Relaxed structures: GaN/In0.1875Ga0.8125N on ZnO(0001)

Each layer is strained to the substrate's lattice, and an alloy is one quasirandom cell.

A superlattice of the two layers (Ga44In4N48), relaxed in r2SCAN:
96
Lattice="6.456 0 0 -3.228 5.5911 0 0 0 31.3674" pbc="T T T"
N 0 1.864 0.626
N 3.228 1.852 0.656
N -1.605 4.658 0.666
N 1.605 4.658 0.666
Ga 1.611 0.932 1.277
Ga 4.845 0.932 1.277
Ga 0 3.719 1.285
Ga 3.228 3.722 1.267
N 1.611 0.931 3.234
N 4.845 0.931 3.234
N 0 3.722 3.239
N 3.228 3.724 3.227
Ga 0 1.861 3.863
Ga 3.228 1.862 3.855
Ga -1.616 4.656 3.855
Ga 1.616 4.656 3.855
N 0 1.862 5.818
N 3.228 1.862 5.811
N -1.614 4.658 5.812
N 1.614 4.658 5.812
Ga 1.615 0.93 6.436
Ga 4.841 0.93 6.436
Ga 0 3.727 6.435
Ga 3.228 3.726 6.435
N 1.615 0.93 8.392
N 4.841 0.93 8.392
N 0 3.728 8.392
N 3.228 3.727 8.391
Ga 0 1.863 9.008
Ga 3.228 1.864 9.016
Ga -1.615 4.658 9.016
Ga 1.615 4.658 9.016
N 0 1.864 10.96
N 3.228 1.866 10.973
N -1.616 4.658 10.973
N 1.616 4.658 10.973
Ga 1.61 0.934 11.587
Ga 4.846 0.934 11.587
Ga 0 3.723 11.588
Ga 3.228 3.727 11.606
N 1.606 0.937 13.539
N 4.85 0.937 13.539
N 0 3.718 13.54
N 3.228 3.727 13.574
Ga 3.228 1.843 14.163
Ga 0 1.863 14.188
Ga -1.596 4.671 14.163
Ga 1.596 4.671 14.163
N 3.228 1.75 16.103
N -1.517 4.717 16.103
N 1.517 4.717 16.103
N 0 1.863 16.164
Ga 1.623 0.928 16.792
Ga 4.833 0.928 16.792
Ga 0 3.738 16.786
In 3.228 3.726 16.8
N 1.617 0.933 18.77
N 4.839 0.933 18.77
N 0 3.731 18.757
N 3.228 3.727 18.921
Ga 0 1.869 19.398
Ga 3.228 1.853 19.447
Ga -1.6 4.664 19.432
Ga 1.6 4.664 19.432
N 0 1.876 21.367
N 3.228 1.867 21.408
N -1.606 4.657 21.378
N 1.606 4.657 21.378
Ga 1.607 0.922 21.991
Ga 4.85 0.922 21.991
Ga 0 3.74 22.018
Ga 3.228 3.749 22.014
N 1.601 0.83 23.909
N 4.856 0.83 23.909
N 0 3.824 23.973
N 3.228 3.839 23.995
In 0 1.865 24.747
In 3.228 1.852 24.699
Ga -1.598 4.677 24.651
Ga 1.599 4.677 24.651
N -1.517 4.723 26.638
N 1.517 4.723 26.638
N 3.228 1.759 26.829
N 0 1.863 26.895
Ga 1.625 0.908 27.446
Ga 4.831 0.908 27.446
Ga 0 3.763 27.395
In 3.228 3.765 27.42
N 1.616 0.914 29.414
N 4.84 0.914 29.414
N 0 3.74 29.383
N 3.228 3.729 29.551
Ga 0 1.864 30.019
Ga 3.228 1.843 30.066
Ga -1.599 4.66 30.084
Ga 1.599 4.66 30.084
